Relaxed structures: amorphous Ge40Si7Te39.2Se13.8

A learned potential made each cell by melting and quenching, and set its density. DFT then relaxed only the atoms.

A cell of the glass (Ge32Se11Si6Te31), relaxed in r2SCAN-D3:
80
Lattice="13.5186 0 0 0 13.5186 0 0 0 13.5186" pbc="T T T"
Se 5.198 0.775 0.172
Ge 11.083 4.132 0.202
Ge 2.905 11.528 0.545
Ge 8.376 1.866 0.85
Ge 0.282 0.789 1.022
Te 1.093 9.479 1.026
Te 5.215 5.06 1.156
Te 11.878 12.48 1.347
Te 12.925 5.367 1.503
Ge 8.788 9.983 1.49
Ge 0.807 3.188 1.635
Se 10.446 2.524 1.832
Te 6.311 11.198 1.785
Ge 6.75 0.372 2.055
Te 8.953 6.891 2.168
Se 2.134 13.487 2.409
Ge 3.003 8.335 2.997
Ge 6.838 5.571 3.132
Ge 0.127 11.31 3.149
Ge 5.395 1.801 3.693
Ge 9.274 10.529 3.906
Ge 1.611 2.851 3.974
Te 11.675 9.488 3.992
Te 9.457 13.191 3.976
Te 7.662 3.229 4.083
Se 3.213 4.647 4.157
Se 1.006 7.594 4.336
Te 3.092 10.529 4.534
Ge 5.664 11.049 4.487
Ge 2.189 0.535 4.855
Te 5.707 6.95 5.048
Te 13.092 0.017 5.344
Si 1.676 5.741 5.462
Te 13.358 3.992 5.635
Te 5.597 0.012 5.705
Ge 7.763 10.125 5.917
Se 9.457 6.125 5.977
Ge 8.107 12.656 6.131
Ge 11.813 6.46 6.327
Ge 12.735 9.315 6.599
Ge 8.538 3.989 6.807
Ge 6.332 5.229 7.023
Se 4.714 3.413 7.294
Ge 13.512 11.788 7.265
Te 10.236 9.847 7.61
Si 2.196 6.269 7.728
Te 3.87 8.15 7.905
Te 9.14 0.458 8.116
Te 2.52 12.22 8.064
Si 3.254 4.413 8.701
Se 11.879 5.787 8.686
Te 6.626 10.503 8.831
Ge 8.135 8.268 8.918
Ge 6.376 6.495 9.203
Si 0.371 6.66 9.219
Te 1.503 2.686 9.251
Ge 2.549 9.962 9.284
Ge 10.236 11.888 9.256
Te 12.645 12.734 9.592
Te 8.398 4.616 9.848
Te 0.106 9.143 9.759
Te 5.447 1.159 9.944
Te 4.458 5.266 10.82
Ge 6.402 3.395 10.972
Si 8.727 8.647 11.256
Si 0.796 3.781 11.404
Se 0.863 6.066 11.387
Ge 6.159 10.762 11.4
Te 12.014 2.79 11.653
Te 3.605 9.989 11.683
Te 9.652 10.987 11.7
Ge 6.461 13.34 11.938
Te 8.883 0.905 11.987
Se 10.307 7.232 12.129
Te 1.398 13.177 12.417
Se 6.814 8.689 12.546
Ge 13.032 11.148 12.737
Te 2.515 3.226 13.199
Ge 7.123 3.837 13.369
Ge 9.079 5.57 13.351

A cell of the glass (Ge32Se11Si5Te32), relaxed in r2SCAN-D3:
80
Lattice="13.5404 0 0 0 13.5404 0 0 0 13.5404" pbc="T T T"
Ge 8.257 3.479 0.422
Te 10.503 12.594 0.487
Te 2.972 10.365 0.632
Ge 4.433 5.761 0.766
Te 10.099 6.722 0.956
Ge 0.438 4.169 1.284
Se 6.214 7.986 1.418
Ge 13.418 6.645 1.564
Te 7.063 1.851 2.119
Te 12.792 9.777 2.163
Te 0.704 0.04 2.294
Ge 10.345 8.881 2.552
Ge 8.443 5.214 2.705
Te 2.348 7.141 2.664
Te 8.481 10.636 2.737
Ge 11.906 12.326 2.712
Ge 9.449 1.207 3.075
Ge 0.218 2.598 3.286
Te 2.888 2.921 3.792
Te 5.773 5.379 4.084
Te 10.157 3.733 4.183
Ge 4.449 9.533 4.356
Ge 7.019 9.254 4.529
Ge 2.321 5.342 4.612
Ge 8.16 6.972 4.569
Se 10.654 7.946 4.743
Te 4.541 12.273 4.874
Ge 1.893 13.375 5.02
Te 13.303 5.62 5.12
Ge 10.885 12.268 5.186
Te 8.519 13.438 5.224
Ge 5.58 2.883 5.617
Te 0.64 11.067 5.844
Te 12.864 1.538 6.042
Ge 10.196 9.985 6.027
Ge 4.209 5.965 6.095
Ge 8.365 3.491 6.177
Se 7.881 9.837 6.754
Te 4.156 8.466 6.856
Ge 5.571 0.279 7.015
Te 8.327 6.126 7.183
Ge 12.363 12.675 7.171
Se 4.624 4.134 7.548
Si 12.733 5.279 7.559
Ge 2.53 11.065 7.861
Te 2.787 0.295 7.969
Se 9.65 2.393 8.024
Ge 10.809 6.682 8.13
Ge 6.665 11.724 8.143
Ge 12.143 2.84 8.18
Te 11.286 9.263 8.299
Te 0.882 6.727 8.741
Se 6.224 1.684 9.623
Se 8.555 12.304 9.576
Se 1.782 3.356 9.804
Ge 8.101 3.395 9.885
Te 4.944 10.554 9.88
Te 12.541 0.881 10.04
Te 0.905 10.501 9.959
Si 1.543 1.08 10.069
Te 10.761 5.856 10.652
Si 7.507 0.291 10.894
Ge 13.365 6.164 11.074
Ge 6.56 6.148 11.285
Ge 2.86 11.282 11.572
Te 9.335 1.826 11.745
Si 0.801 4.068 11.751
Te 8.658 9.476 11.815
Se 4.273 7.211 12.083
Ge 6.329 10.524 12.076
Te 2.614 0.299 12.177
Te 12.566 11.936 12.29
Te 5.974 3.891 12.64
Se 0.45 7.779 12.757
Te 12.459 3.005 12.995
Ge 11.909 9.414 13.031
Te 6.498 12.911 13.032
Ge 7.848 7.381 13.154
Se 2.424 4.001 13.361
Si 4.933 9.042 13.362

A cell of the glass (Ge32Se11Si6Te31), relaxed in r2SCAN-D3:
80
Lattice="13.5186 0 0 0 13.5186 0 0 0 13.5186" pbc="T T T"
Ge 7.906 8.923 0.243
Ge 12.512 11.751 0.153
Te 2.807 7.072 0.318
Se 7.569 2.282 0.615
Te 8.144 11.879 1.4
Te 10.394 8.302 1.49
Te 12.278 2.342 1.614
Ge 0.842 12.867 1.61
Ge 10.738 10.885 1.694
Te 4.571 0.237 2.011
Ge 1.574 1.817 1.956
Ge 12.085 4.943 2.093
Ge 9.064 1.084 2.206
Si 6.052 2.28 2.281
Ge 6.093 6.359 2.365
Te 4.496 4.288 2.533
Ge 2.42 11.028 2.458
Te 4.885 8.753 2.595
Te 0.394 9.293 2.619
Ge 7.189 10.059 3.099
Te 0.854 5.668 3.514
Se 12.83 13.101 3.592
Ge 9.189 8.676 3.842
Ge 12.063 10.705 3.805
Te 7.456 1.86 4.292
Te 7.998 6.335 4.251
Ge 11.865 6.685 4.455
Te 10.998 4.05 4.719
Ge 5.051 13.441 4.716
Te 2.716 2.194 5.11
Se 6.281 11.191 5.066
Te 2.67 11.663 5.081
Ge 1.056 0.176 5.309
Ge 1.346 4.324 5.701
Ge 6.097 7.7 5.817
Ge 10.675 9.798 5.766
Se 9.575 13.15 5.883
Se 2.432 8.053 6.269
Te 5.293 5.113 6.515
Ge 12.714 3.474 6.569
Te 11.995 7.826 6.817
Ge 11.526 12.024 6.824
Ge 8.048 11.562 6.903
Ge 2.774 5.811 7.153
Te 13.084 0.914 7.305
Te 7.511 2.156 7.857
Te 7.825 7.859 8.017
Si 2.044 8.773 8.417
Ge 5.888 9.842 8.35
Se 1.121 10.871 8.423
Ge 6.626 13.228 8.446
Ge 4.151 2.569 8.605
Te 11.613 4.356 8.696
Ge 6.561 5.706 8.849
Te 4.025 13.431 8.771
Ge 10.632 1.939 9.324
Se 1.767 3.262 9.302
Te 10.866 11.626 9.355
Si 2.38 5.446 9.604
Se 4.006 8.745 9.615
Te 0.566 7.228 9.721
Si 7.375 3.578 9.876
Si 13.222 11.361 10.218
Ge 4.62 6.084 10.321
Ge 6.999 10.447 10.591
Se 7.425 12.799 10.688
Se 0.6 13.411 10.84
Si 12.204 1.177 11.111
Te 5.228 3.416 11.203
Te 9.398 3.367 11.311
Te 9.152 9.206 11.453
Se 13.274 10.047 12.083
Ge 1.893 5.225 12.198
Ge 4.993 7.323 12.458
Te 12.767 5.37 12.554
Te 5.365 9.953 12.64
Ge 13.117 2.777 12.679
Te 10.734 13.385 12.696
Te 2.23 2.566 12.916
Te 7.236 6.203 13.509

A cell of the glass (Ge32Se11Si5Te31), relaxed in r2SCAN-D3:
79
Lattice="13.4731 0 0 0 13.4731 0 0 0 13.4731" pbc="T T T"
Ge 11.348 1.062 0.214
Ge 3.261 6.27 0.375
Te 3.753 2.847 0.58
Te 4.193 12.459 0.841
Ge 8.069 3.851 1.112
Te 4.302 8.615 1.104
Te 8.268 0.854 1.362
Te 12.197 7.352 1.44
Ge 11.487 4.863 1.528
Te 8.297 6.768 1.53
Se 7.767 10.235 1.454
Ge 2.077 0.711 1.921
Ge 1.119 6.341 1.899
Ge 6.734 12.272 2.104
Te 0.284 3.799 2.322
Ge 4.48 5.209 2.571
Ge 5.888 7.291 2.748
Se 6.21 3.459 2.858
Te 0.901 11.631 2.962
Ge 9.652 5.127 3.263
Te 10.717 12.634 3.534
Ge 2.869 4.384 4.329
Te 1.979 6.988 4.301
Ge 3.262 11.95 4.299
Ge 7.681 4.404 4.616
Se 8.669 8.206 4.709
Te 6.527 12.054 4.772
Si 12.697 11.871 4.878
Ge 6.268 8.461 4.967
Ge 0.172 4.649 5.09
Te 11.243 6.057 5.215
Te 11.838 2.403 5.406
Te 2.566 0.875 5.487
Te 12.347 9.447 5.55
Ge 9.13 12.011 5.511
Te 8.154 2.309 5.952
Ge 6.343 6.083 5.995
Ge 0.026 0.44 6.079
Ge 9.807 9.715 6.102
Ge 5.488 1.927 6.299
Te 2.605 10.424 6.397
Te 4.297 4.55 6.596
Ge 4.798 8.926 7.097
Ge 4.237 12.436 7.554
Te 9.92 13.172 7.724
Si 12.413 2.982 7.853
Se 0.298 4.822 7.896
Ge 11.492 5.944 8.291
Se 5.994 10.684 8.358
Se 13.458 1.054 8.453
Te 7.247 5.812 8.475
Te 9.335 9.054 8.549
Te 6.181 1.34 8.875
Se 10.622 3.695 8.996
Si 10.528 11.164 9.151
Se 12.808 10.864 9.438
Te 3.303 8.046 9.492
Te 2.689 12.498 9.812
Te 2.918 3.426 10.327
Ge 5.48 6.682 10.312
Ge 4.561 10.408 10.423
Ge 4.175 1.089 10.51
Te 12.857 7.115 10.939
Si 9.914 11.807 11.289
Se 10.714 0.477 11.364
Si 12.645 9.619 11.356
Se 7.645 11.936 11.421
Te 7.327 8.048 11.583
Ge 1.887 7.55 11.869
Ge 4.573 4.931 11.957
Te 7.088 4.111 12.07
Ge 7.66 1.016 12.181
Se 10.794 10.173 12.645
Ge 1.369 3.304 12.75
Te 1.245 9.95 12.749
Ge 5.13 0.975 12.807
Te 10.889 3.645 12.801
Ge 6.278 10.175 12.882
Te 0.71 0.685 13.013

A cell of the glass (Ge32Se11Si6Te32), relaxed in r2SCAN-D3:
81
Lattice="13.5855 0 0 0 13.5855 0 0 0 13.5855" pbc="T T T"
Ge 6.634 11.537 0.19
Te 2.069 0.81 0.254
Ge 3.32 12.111 0.445
Si 11.358 5.988 0.51
Ge 9.267 11.485 0.687
Te 3.426 6.005 1.225
Te 11.266 13.113 1.175
Te 13.366 7.147 1.549
Se 10.519 9.459 1.453
Te 7.13 7.209 1.562
Ge 4.656 8.393 1.552
Te 1.945 10.126 1.605
Te 6.453 3.092 1.764
Ge 9.057 3.252 1.859
Se 5.137 12.545 1.886
Ge 12.303 10.986 2.428
Te 10.013 5.599 2.63
Ge 2.329 0.915 3.438
Ge 12.028 3.17 3.507
Ge 9.055 8.869 3.485
Ge 3.821 5.351 3.705
Se 9.694 1.883 3.86
Te 13.233 0.553 3.98
Te 1.809 3.596 3.99
Ge 6.036 4.251 4.145
Te 8.944 11.611 4.317
Te 5.56 9.797 4.505
Ge 11.585 11.076 4.996
Te 11.416 8.334 5.09
Se 5.399 2.226 5.191
Se 1.446 10.133 5.392
Se 11.695 4.269 5.708
Ge 7.556 5.735 5.651
Ge 3.343 6.863 5.719
Te 3.12 0.135 5.95
Si 3.523 9.296 5.925
Si 10.03 2.824 6.01
Ge 7.315 10.812 6.238
Ge 13.286 0.352 6.618
Ge 2.172 3.548 6.699
Te 1.291 6.051 7.028
Ge 1.402 12.025 6.99
Te 10.607 0.588 7.194
Te 5.308 5.849 7.211
Ge 5.579 12.342 7.289
Ge 4.687 3.093 7.401
Te 8.204 3.718 7.393
Si 10.366 8.682 7.383
Se 8.118 8.904 7.487
Se 0.305 2.393 7.7
Te 4.28 10.02 8.29
Te 11.698 10.641 8.274
Se 10.448 6.693 8.53
Te 6.824 0.248 9.232
Te 2.955 0.272 9.361
Ge 2.015 11.258 9.369
Ge 10.725 1.897 9.797
Si 11.104 7.339 10.631
Ge 11.335 9.759 10.725
Te 12.554 0.22 10.826
Ge 12.645 4.106 10.844
Ge 9.014 13.554 10.792
Se 13.189 6.563 10.93
Te 5.138 3.471 11.008
Te 1.7 3.723 11.031
Te 6.265 7.489 11.133
Ge 1.387 1.171 11.25
Ge 5.11 0.815 11.364
Te 9.036 10.86 11.504
Se 2.488 7.726 11.701
Te 4.386 11.205 11.801
Te 8.709 4.311 11.898
Si 9.789 6.568 12.405
Te 13.112 10.617 12.392
Ge 4.49 8.65 12.628
Te 7.564 0.448 12.977
Ge 8.119 8.272 12.95
Ge 6.083 4.975 13.086
Ge 0.885 8.601 13.243
Ge 10.128 2.307 13.299
Te 12.44 3.749 13.58

A cell of the glass (Ge32Se11Si6Te31), relaxed in r2SCAN-D3:
80
Lattice="13.5186 0 0 0 13.5186 0 0 0 13.5186" pbc="T T T"
Te 0.487 2.058 0.037
Ge 4.182 3.308 0.082
Te 1.019 5.919 0.906
Te 3.646 13.073 0.905
Te 5.086 5.53 1.119
Se 8.981 4.113 1.178
Se 4.918 9.589 1.261
Ge 2.658 1.944 1.523
Si 2.656 9.59 1.594
Te 12.891 11.298 1.718
Te 9.696 0.415 1.994
Te 11.126 6.908 2.156
Ge 0.095 3.854 2.434
Ge 1.953 11.773 2.442
Ge 10.963 4.237 2.544
Ge 8.462 7.383 2.503
Ge 1.454 7.739 2.711
Te 8.925 10.077 2.698
Te 6.307 1.983 3.186
Ge 7.541 4.593 3.17
Si 11.579 12.872 3.216
Se 12.999 1.023 3.823
Ge 12.648 8.388 3.776
Ge 8.629 1.162 4.388
Se 2.685 6.389 4.387
Ge 1.474 13.294 4.382
Ge 10.555 9.533 4.604
Te 4.541 10.586 4.627
Te 2.582 2.231 4.712
Te 9.817 3.75 4.88
Ge 6.757 12.259 4.899
Ge 0.471 5.289 4.951
Ge 5.19 2.736 5.532
Te 10.797 11.985 5.521
Se 13.23 7.476 5.993
Te 9.45 7.799 6.234
Se 1.232 12.037 6.314
Ge 2.928 7.848 6.581
Te 5.34 0.322 6.76
Te 5.661 7.286 6.767
Si 5.61 9.781 6.802
Se 7.566 10.867 6.802
Ge 12.785 13.353 7.021
Si 0.761 4.514 7.271
Te 1.628 2.183 7.701
Ge 11.359 6.95 7.807
Te 9.507 0.927 8.031
Se 2.461 5.833 8.171
Ge 12.083 4.519 8.337
Se 4.055 10.38 8.433
Si 7.067 0.98 8.527
Ge 9.471 3.65 8.557
Te 6.326 3.405 8.91
Se 10.416 10.683 8.94
Si 12.56 11.809 8.953
Se 0.454 9.978 9.067
Ge 11.914 8.805 9.457
Te 9.005 6.777 9.76
Ge 7.337 8.922 9.827
Te 7.109 12.709 10.339
Te 2.632 13.153 10.318
Ge 4.717 11.597 10.444
Ge 1.989 6.263 10.74
Ge 0.99 2.576 10.797
Te 13.03 4.989 10.776
Te 5.164 7.422 10.786
Te 3.342 3.854 11.138
Te 12.371 13.158 11.065
Te 9.703 3.308 11.296
Ge 7.176 3.725 11.433
Ge 10.143 11.26 11.491
Ge 10.344 6.478 12.114
Te 11.636 8.962 12.089
Ge 4.592 9.676 12.279
Te 7.737 9.722 12.431
Ge 6.593 5.982 12.547
Ge 1.249 12.558 12.548
Te 1.821 9.571 12.685
Te 6.22 1.852 12.919
Ge 8.425 7.378 13.458
